Relaxed structures: P21/m TaS3(10-1) on P42/mnm SnO2(100)

1 cell of TaS3(10-1) on 3 of SnO2(100), with [010] along [001]; the film is strained by −4.3% and −4.6% in the plane and +2.9% along its normal. The learned potential PET-MAD placed the film on the substrate, for up to three pairs of terminations. DFT then relaxed up to 6 Å on each side of the interface, with the rest of the substrate held and the rest of the film rigid, and the same atoms of each slab alone.

The interface (48 O, 36 S, 24 Sn and 12 Ta atoms), relaxed in r2SCAN+rVV10:
120
Lattice="3.2048 0 0 0 14.2559 0 0 0 50.4" pbc="T T F"
O 3.204 1.725 6.568
O 3.204 6.477 6.568
O 3.204 11.229 6.568
Sn 1.601 2.321 7.602
Sn 1.601 7.073 7.602
Sn 1.601 11.825 7.602
O 0 3.425 8.461
O 0 8.177 8.461
O 0 12.929 8.461
O 1.601 0.973 9.119
O 1.601 5.725 9.119
O 1.601 10.477 9.119
Sn 3.203 0.005 10.004
Sn 3.203 4.757 10.004
Sn 3.203 9.509 10.004
O 1.601 3.822 10.911
O 1.601 8.574 10.911
O 1.601 13.326 10.911
O 0 1.451 11.463
O 0 6.203 11.463
O 0 10.955 11.463
Sn 1.602 2.376 12.376
Sn 1.602 7.128 12.376
Sn 1.602 11.88 12.376
O 0 3.299 13.299
O 0 8.052 13.299
O 0 12.803 13.299
O 1.602 0.923 13.828
O 1.602 5.676 13.828
O 1.602 10.427 13.828
Sn 0 0 14.752
Sn 0 4.752 14.752
Sn 0 9.504 14.752
O 1.602 3.828 15.675
O 1.602 8.58 15.675
O 1.602 13.332 15.675
O 0 1.452 16.204
O 0 6.204 16.204
O 0 10.956 16.204
Sn 1.602 2.376 17.128
Sn 1.602 7.128 17.128
Sn 1.602 11.88 17.128
O 0 3.299 18.051
O 0 8.052 18.051
O 0 12.803 18.051
O 1.602 0.923 18.58
O 1.602 5.676 18.58
O 1.602 10.427 18.58
Sn 0 0 19.504
Sn 0 4.752 19.504
Sn 0 9.504 19.504
O 1.603 3.823 20.423
O 1.603 8.576 20.408
O 1.602 13.327 20.419
O 0 1.433 20.982
O 0 6.189 20.975
O 0 10.934 20.979
Sn 1.603 2.373 21.881
Sn 1.603 7.146 21.861
Sn 1.603 11.881 21.877
O 0 8.113 22.746
O 0 3.355 22.765
O 0 12.856 22.756
O 1.602 1.051 23.442
O 1.603 5.83 23.418
O 1.603 10.561 23.437
Sn 0.001 4.73 24.242
Sn 0.001 9.443 24.273
Sn 0 14.18 24.281
O 1.603 4.09 25.262
O 1.603 8.784 25.28
O 1.602 13.532 25.302
S 1.606 2.129 26.948
S 0.004 7.462 27.733
S 0.004 4.74 27.829
S 0.003 9.848 27.753
S 0.003 12.155 27.963
S 1.606 0.607 28.371
Ta 0.004 2.422 28.848
Ta 1.606 6.154 29.091
Ta 1.606 10.898 29.332
S 1.606 3.701 30.232
S 1.607 8.519 30.226
S 1.605 13.161 30.535
S 0.004 6.148 30.996
S 0.003 1.334 31.248
S 0.003 10.805 31.259
Ta 0.005 8.443 32.132
Ta 0.003 13.143 32.43
Ta 1.605 2.616 32.617
S 0.003 4.431 33.122
S 1.609 7.21 33.539
S 1.607 0.316 33.696
S 1.603 9.434 33.773
S 1.605 11.847 33.8
S 0.002 2.859 34.499
S 1.605 5.337 36.215
S 0.004 10.6 36.917
S 0.004 13.022 36.94
S 0.005 7.875 37.017
S 0.002 0.976 37.172
S 1.607 3.764 37.59
Ta 0.005 5.578 38.099
Ta 1.606 9.305 38.282
Ta 1.605 14.007 38.585
S 1.608 6.845 39.47
S 1.606 11.651 39.465
S 1.604 2.04 39.706
S 0.004 9.302 40.179
S 0.005 4.475 40.474
S 0.003 13.945 40.481
Ta 0.005 11.589 41.415
Ta 0.001 2.012 41.588
Ta 1.606 5.743 41.845
S 0.003 7.563 42.323
S 1.608 10.282 42.698
S 1.605 3.406 42.894
S 1.601 0.709 43.014
S 1.606 12.777 42.962
S 0.004 6.021 43.738

The strained slab of P21/m TaS3(10-1) alone (36 S and 12 Ta atoms), relaxed in r2SCAN+rVV10:
48
Lattice="3.2048 0 0 0 14.2559 0 0 0 30.24" pbc="T T F"
S 1.609 2.158 6.726
S 0.007 7.484 7.519
S 0.007 9.885 7.506
S 0.007 4.74 7.584
S 0.006 12.157 7.72
S 1.609 0.615 8.119
Ta 0.007 2.433 8.626
Ta 1.609 6.16 8.851
Ta 1.609 10.914 9.109
S 1.609 3.715 10.001
S 1.61 8.535 9.99
S 1.609 13.187 10.287
S 0.007 6.166 10.757
S 0.006 1.35 11.015
S 0.006 10.826 11.028
Ta 0.008 8.465 11.895
Ta 0.006 13.165 12.193
Ta 1.608 2.638 12.38
S 0.006 4.453 12.885
S 1.613 7.232 13.303
S 1.61 0.338 13.459
S 1.607 9.456 13.536
S 1.608 11.869 13.563
S 0.005 2.881 14.263
S 1.608 5.359 15.978
S 0.007 10.622 16.68
S 0.007 13.044 16.703
S 0.008 7.897 16.78
S 0.005 0.998 16.935
S 1.611 3.786 17.353
Ta 0.008 5.6 17.862
Ta 1.609 9.327 18.046
Ta 1.608 14.029 18.348
S 1.611 6.867 19.233
S 1.61 11.673 19.229
S 1.607 2.062 19.469
S 0.007 9.324 19.942
S 0.009 4.497 20.237
S 0.006 13.967 20.244
Ta 0.009 11.611 21.178
Ta 0.004 2.034 21.351
Ta 1.609 5.765 21.609
S 0.006 7.585 22.086
S 1.611 10.304 22.461
S 1.608 3.428 22.657
S 1.609 12.799 22.726
S 1.605 0.731 22.778
S 0.007 6.043 23.502
